Relaxed crystal structures

Ca3RhBi3 (P-6m2), relaxed in r2SCAN:
{"group": "P-6m2", "cell": {"a": 4.77, "c": 10.436}, "sites": [["Ca", "1a", 0, 0, 0], ["Ca", "2h", "1/3", "2/3", 0.3166], ["Rh", "1b", 0, 0, 0.5], ["Bi", "1f", "2/3", "1/3", 0.5], ["Bi", "2i", "2/3", "1/3", 0.1558]]}

Ca3RhBi3 (Pnma), relaxed in r2SCAN:
{"group": "Pnma", "cell": {"a": 12.424, "b": 4.729, "c": 14.317}, "sites": [["Ca", "4c", 0.2875, 0.25, 0.2687], ["Ca", "4c", 0.5606, 0.25, 0.389], ["Ca", "4c", 0.3634, 0.25, 0.9819], ["Rh", "4c", 0.5493, 0.25, 0.789], ["Bi", "4c", 0.6175, 0.25, 0.608], ["Bi", "4c", 0.7372, 0.25, 0.8872], ["Bi", "4c", 0.0348, 0.25, 0.342]]}

Ca3RhBi3 (C2/m), relaxed in r2SCAN:
{"group": "C2/m", "cell": {"a": 11.848, "b": 4.546, "c": 15.387, "beta": 105.42}, "sites": [["Ca", "4i", 0.0423, 0, 0.3912], ["Ca", "4i", 0.2533, 0, 0.2343], ["Ca", "4i", 0.9351, 0, 0.0881], ["Rh", "4i", 0.7348, 0, 0.3924], ["Bi", "4i", 0.3506, 0, 0.4529], ["Bi", "4i", 0.5464, 0, 0.2441], ["Bi", "4i", 0.6625, 0, 0.0748]]}

Ca3RhBi3 (R3c), relaxed in r2SCAN:
{"group": "R3c", "cell": {"a": 13.117, "c": 7.965}, "sites": [["Ca", "18b", 0.2086, 0.928, 0.295], ["Rh", "6a", 0, 0, 0.1998], ["Bi", "18b", 0.8629, 0.0416, 0.4451]]}

Ca3RhBi3 (P-6m2), relaxed in r2SCAN:
{"group": "P-6m2", "cell": {"a": 4.882, "c": 9.69}, "sites": [["Ca", "1a", 0, 0, 0], ["Ca", "2h", "1/3", "2/3", 0.3174], ["Rh", "1f", "2/3", "1/3", 0.5], ["Bi", "1b", 0, 0, 0.5], ["Bi", "2i", "2/3", "1/3", 0.1808]]}

Ca3RhBi3 (Pmn21), relaxed in r2SCAN:
{"group": "Pmn2_1", "cell": {"a": 4.864, "b": 49.274, "c": 8.424}, "sites": [["Ca", "2a", 0, 0.9676, 0.7], ["Ca", "2a", 0, 0.1041, 0.722], ["Ca", "2a", 0, 0.8261, 0.7423], ["Ca", "2a", 0, 0.0361, 0.7946], ["Ca", "2a", 0, 0.8974, 0.7703], ["Ca", "2a", 0, 0.1746, 0.7547], ["Rh", "2a", 0, 0.0064, 0.4045], ["Rh", "2a", 0, 0.1418, 0.413], ["Rh", "2a", 0, 0.865, 0.4174], ["Rh", "2a", 0, 0.0757, 0.0851], ["Rh", "2a", 0, 0.9305, 0.085], ["Bi", "2a", 0, 0.9887, 0.0796], ["Bi", "2a", 0, 0.1338, 0.0822], ["Bi", "2a", 0, 0.8636, 0.082], ["Bi", "2a", 0, 0.0631, 0.4112], ["Bi", "2a", 0, 0.9224, 0.4171], ["Bi", "2a", 0, 0.2031, 0.4162], ["Bi", "2a", 0, 0.2712, 0.4157], ["Ca", "2a", 0, 0.2387, 0.0868], ["Ca", "2a", 0, 0.3036, 0.7472], ["Bi", "2a", 0, 0.3379, 0.0822], ["Bi", "2a", 0, 0.4013, 0.0818], ["Ca", "2a", 0, 0.3692, 0.4154], ["Ca", "2a", 0, 0.4347, 0.749], ["Bi", "2a", 0, 0.4683, 0.4155], ["Bi", "2a", 0, 0.5316, 0.4154], ["Ca", "2a", 0, 0.5, 0.0821], ["Ca", "2a", 0, 0.5653, 0.7486], ["Bi", "2a", 0, 0.5985, 0.0825], ["Bi", "2a", 0, 0.6618, 0.082], ["Ca", "2a", 0, 0.6308, 0.4156], ["Ca", "2a", 0, 0.6964, 0.7503], ["Bi", "2a", 0, 0.7292, 0.4149], ["Bi", "2a", 0, 0.7941, 0.4139], ["Ca", "2a", 0, 0.7619, 0.0768]]}

Ca3RhBi3 (R-3m), relaxed in r2SCAN:
{"group": "R-3m", "cell": {"a": 4.901, "c": 60.924}, "sites": [["Ca", "3a", 0, 0, 0], ["Ca", "3b", 0, 0, 0.5], ["Ca", "6c", 0, 0, 0.3961], ["Ca", "6c", 0, 0, 0.219], ["Rh", "6c", 0, 0, 0.348], ["Bi", "6c", 0, 0, 0.3041], ["Bi", "6c", 0, 0, 0.0885], ["Bi", "6c", 0, 0, 0.14]]}

Ca3RhBi3 (P-3m1), relaxed in r2SCAN:
{"group": "P-3m1", "cell": {"a": 4.914, "c": 98.955}, "sites": [["Ca", "1a", 0, 0, 0], ["Rh", "2d", "1/3", "2/3", 0.0091], ["Bi", "2d", "1/3", "2/3", 0.9809], ["Rh", "2c", 0, 0, 0.0288], ["Ca", "2d", "1/3", "2/3", 0.0379], ["Rh", "2d", "1/3", "2/3", 0.9526], ["Bi", "2c", 0, 0, 0.0571], ["Rh", "2d", "1/3", "2/3", 0.0664], ["Ca", "2d", "1/3", "2/3", 0.9227], ["Rh", "2c", 0, 0, 0.0844], ["Bi", "2d", "1/3", "2/3", 0.0941], ["Ca", "2c", 0, 0, 0.1138], ["Bi", "2d", "1/3", "2/3", 0.8701], ["Ca", "2d", "1/3", "2/3", 0.1455], ["Bi", "2d", "1/3", "2/3", 0.8386], ["Ca", "2c", 0, 0, 0.1777], ["Bi", "2d", "1/3", "2/3", 0.1942], ["Ca", "2d", "1/3", "2/3", 0.79], ["Bi", "2d", "1/3", "2/3", 0.2258], ["Ca", "2c", 0, 0, 0.2422], ["Bi", "2d", "1/3", "2/3", 0.7413], ["Ca", "2d", "1/3", "2/3", 0.2744], ["Bi", "2d", "1/3", "2/3", 0.7098], ["Ca", "2c", 0, 0, 0.3067], ["Bi", "2d", "1/3", "2/3", 0.3232], ["Ca", "2d", "1/3", "2/3", 0.6611], ["Bi", "2d", "1/3", "2/3", 0.3547], ["Ca", "2c", 0, 0, 0.3711], ["Bi", "2d", "1/3", "2/3", 0.6124], ["Ca", "2d", "1/3", "2/3", 0.4033], ["Bi", "2d", "1/3", "2/3", 0.5809], ["Ca", "2c", 0, 0, 0.4356], ["Bi", "2d", "1/3", "2/3", 0.452], ["Ca", "2d", "1/3", "2/3", 0.5322], ["Bi", "2d", "1/3", "2/3", 0.4835], ["Ca", "1b", 0, 0, 0.5]]}

Ca3RhBi3 (Cmcm), relaxed in r2SCAN:
{"group": "Cmcm", "cell": {"a": 4.778, "b": 25.522, "c": 28.03}, "sites": [["Ca", "4a", 0, 0, 0], ["Ca", "8f", 0, 0.316, 0.0004], ["Rh", "8f", 0, 0.1096, 0.0313], ["Rh", "8f", 0, 0.428, 0.0308], ["Bi", "8f", 0, 0.2141, 0.0725], ["Bi", "8f", 0, 0.5635, 0.0636], ["Bi", "8f", 0, 0.889, 0.0643], ["Ca", "8f", 0, 0.1137, 0.1399], ["Ca", "8f", 0, 0.4465, 0.136], ["Ca", "8f", 0, 0.7733, 0.1329], ["Bi", "8f", 0, 0.0009, 0.1941], ["Bi", "8f", 0, 0.3341, 0.1926], ["Bi", "8f", 0, 0.6683, 0.1953], ["Ca", "4c", 0, 0.2258, 0.25], ["Ca", "4c", 0, 0.5578, 0.25], ["Ca", "4c", 0, 0.8892, 0.25]]}

Ca3RhBi3 (P21/m), relaxed in r2SCAN:
{"group": "P2_1/m", "cell": {"a": 13.412, "b": 4.645, "c": 8.89, "beta": 129.93}, "sites": [["Rh", "2e", 0.0633, 0.25, 0.9784], ["Bi", "2e", 0.8196, 0.25, 0.8275], ["Bi", "2e", 0.1623, 0.25, 0.7921], ["Bi", "2e", 0.416, 0.25, 0.6659], ["Ca", "2e", 0.0603, 0.25, 0.3445], ["Ca", "2e", 0.3953, 0.25, 0.2709], ["Ca", "2e", 0.6493, 0.25, 0.1543]]}

Ca3RhBi3 (Cmce), relaxed in r2SCAN:
{"group": "Cmce", "cell": {"a": 19.764, "b": 6.597, "c": 13.113}, "sites": [["Ca", "8f", 0, 0.2664, 0.3314], ["Ca", "16g", 0.1734, 0.2878, 0.126], ["Rh", "8d", 0.0703, 0, 0], ["Bi", "8f", 0, 0.3044, 0.0807], ["Bi", "16g", 0.3391, 0.287, 0.1212]]}

Ca3RhBi3 (P21/m), relaxed in r2SCAN:
{"group": "P2_1/m", "cell": {"a": 26.888, "b": 4.625, "c": 12.512, "beta": 147.58}, "sites": [["Rh", "2e", 0.1027, 0.25, 0.9626], ["Rh", "2e", 0.9618, 0.25, 0.0056], ["Bi", "2e", 0.1364, 0.25, 0.8074], ["Bi", "2e", 0.9375, 0.25, 0.7492], ["Bi", "2e", 0.8061, 0.25, 0.841], ["Bi", "2e", 0.2628, 0.25, 0.7243], ["Bi", "2e", 0.4148, 0.25, 0.6927], ["Bi", "2e", 0.5804, 0.25, 0.6745], ["Ca", "2e", 0.3258, 0.25, 0.2957], ["Ca", "2e", 0.1828, 0.25, 0.3345], ["Ca", "2e", 1.0059, 0.25, 0.3563], ["Ca", "2e", 0.4699, 0.25, 0.2245], ["Ca", "2e", 0.6142, 0.25, 0.1787], ["Ca", "2e", 0.7658, 0.25, 0.156]]}

Ca3RhBi3 (P21/m), relaxed in r2SCAN+rVV10:
{"group": "P2_1/m", "cell": {"a": 13.342, "b": 4.618, "c": 8.864, "beta": 130.38}, "sites": [["Rh", "2e", 0.063, 0.25, 0.9785], ["Bi", "2e", 0.8166, 0.25, 0.824], ["Bi", "2e", 0.1611, 0.25, 0.7913], ["Bi", "2e", 0.4131, 0.25, 0.6629], ["Ca", "2e", 0.0623, 0.25, 0.3453], ["Ca", "2e", 0.3967, 0.25, 0.2714], ["Ca", "2e", 0.6503, 0.25, 0.1545]]}

Ca3RhBi3 (Pnma), relaxed in r2SCAN+rVV10:
{"group": "Pnma", "cell": {"a": 13.706, "b": 4.61, "c": 13.702}, "sites": [["Rh", "4c", 0.9995, 0.25, 0.0736], ["Bi", "4c", 0.8986, 0.25, 0.9069], ["Bi", "4c", 0.9018, 0.25, 0.2495], ["Bi", "4c", 0.8709, 0.25, 0.5714], ["Ca", "4c", 0.1505, 0.25, 0.9051], ["Ca", "4c", 0.1443, 0.25, 0.2743], ["Ca", "4c", 0.0999, 0.25, 0.5822]]}

Ca3RhBi3 (C2/m), relaxed in r2SCAN+rVV10:
{"group": "C2/m", "cell": {"a": 23.316, "b": 4.59, "c": 8.623, "beta": 67.51}, "sites": [["Rh", "4i", 0.2869, 0, 0.0282], ["Bi", "4i", 0.2381, 0, 0.7924], ["Bi", "4i", 0.4142, 0, 0.9238], ["Bi", "4i", 0.0764, 0, 0.6074], ["Ca", "4i", 0.1457, 0, 0.2229], ["Ca", "4i", 0.345, 0, 0.3302], ["Ca", "2a", 0, 0, 0], ["Ca", "2d", 0, 0.5, 0.5]]}

Ca3RhBi3 (Pmn21), relaxed in r2SCAN+rVV10:
{"group": "Pmn2_1", "cell": {"a": 4.844, "b": 48.828, "c": 8.393}, "sites": [["Ca", "2a", 0, 0.9675, 0.7], ["Ca", "2a", 0, 0.1039, 0.7228], ["Ca", "2a", 0, 0.8264, 0.7424], ["Ca", "2a", 0, 0.0359, 0.7923], ["Ca", "2a", 0, 0.8975, 0.7669], ["Ca", "2a", 0, 0.1741, 0.7514], ["Rh", "2a", 0, 0.0062, 0.4034], ["Rh", "2a", 0, 0.141, 0.4108], ["Rh", "2a", 0, 0.8647, 0.4156], ["Rh", "2a", 0, 0.0754, 0.0837], ["Rh", "2a", 0, 0.9302, 0.0832], ["Bi", "2a", 0, 0.9889, 0.0784], ["Bi", "2a", 0, 0.1338, 0.0802], ["Bi", "2a", 0, 0.8643, 0.0801], ["Bi", "2a", 0, 0.0633, 0.4106], ["Bi", "2a", 0, 0.9227, 0.4155], ["Bi", "2a", 0, 0.2029, 0.4144], ["Bi", "2a", 0, 0.2709, 0.4139], ["Ca", "2a", 0, 0.2382, 0.0841], ["Ca", "2a", 0, 0.3033, 0.7459], ["Bi", "2a", 0, 0.3374, 0.0803], ["Bi", "2a", 0, 0.4013, 0.08], ["Ca", "2a", 0, 0.3689, 0.4134], ["Ca", "2a", 0, 0.4346, 0.7472], ["Bi", "2a", 0, 0.4681, 0.4138], ["Bi", "2a", 0, 0.5319, 0.4137], ["Ca", "2a", 0, 0.5, 0.0805], ["Ca", "2a", 0, 0.5655, 0.7468], ["Bi", "2a", 0, 0.5985, 0.0806], ["Bi", "2a", 0, 0.6623, 0.08], ["Ca", "2a", 0, 0.6311, 0.4136], ["Ca", "2a", 0, 0.6967, 0.7481], ["Bi", "2a", 0, 0.7294, 0.4134], ["Bi", "2a", 0, 0.7952, 0.4126], ["Ca", "2a", 0, 0.7622, 0.0765]]}

Ca3RhBi3 (C2/m), relaxed in r2SCAN:
{"group": "C2/m", "cell": {"a": 25.728, "b": 4.598, "c": 9.334, "beta": 52.31}, "sites": [["Rh", "4i", 0.2487, 0, 0.1097], ["Bi", "4i", 0.1827, 0, 0.9735], ["Bi", "4i", 0.1777, 0, 0.4812], ["Bi", "2b", 0, 0.5, 0], ["Bi", "2d", 0, 0.5, 0.5], ["Ca", "4i", 0.3528, 0, 0.6925], ["Ca", "4i", 0.3394, 0, 0.257], ["Ca", "4i", 0.9919, 0, 0.2632]]}

Ca3RhBi3 (Immm), relaxed in r2SCAN:
{"group": "Immm", "cell": {"a": 4.601, "b": 9.018, "c": 39.228}, "sites": [["Ca", "4i", 0, 0, 0.4487], ["Ca", "4j", 0.5, 0, 0.0497], ["Ca", "8l", 0, 0.2195, 0.2943], ["Ca", "8l", 0, 0.2608, 0.1263], ["Rh", "2a", 0, 0, 0], ["Rh", "2d", 0.5, 0, 0.5], ["Rh", "4h", 0, 0.2487, 0.5], ["Bi", "4i", 0, 0, 0.1961], ["Bi", "4i", 0, 0, 0.3607], ["Bi", "4j", 0.5, 0, 0.1358], ["Bi", "4j", 0.5, 0, 0.2593], ["Bi", "8l", 0, 0.2498, 0.0428]]}

Ca3RhBi3 (Immm), relaxed in r2SCAN+rVV10:
{"group": "Immm", "cell": {"a": 4.579, "b": 8.967, "c": 38.95}, "sites": [["Ca", "4i", 0, 0, 0.4483], ["Ca", "4j", 0.5, 0, 0.0501], ["Ca", "8l", 0, 0.2202, 0.2943], ["Ca", "8l", 0, 0.2603, 0.1264], ["Rh", "2a", 0, 0, 0], ["Rh", "2d", 0.5, 0, 0.5], ["Rh", "4h", 0, 0.2488, 0.5], ["Bi", "4i", 0, 0, 0.1966], ["Bi", "4i", 0, 0, 0.3608], ["Bi", "4j", 0.5, 0, 0.1359], ["Bi", "4j", 0.5, 0, 0.2598], ["Bi", "8l", 0, 0.2498, 0.0431]]}
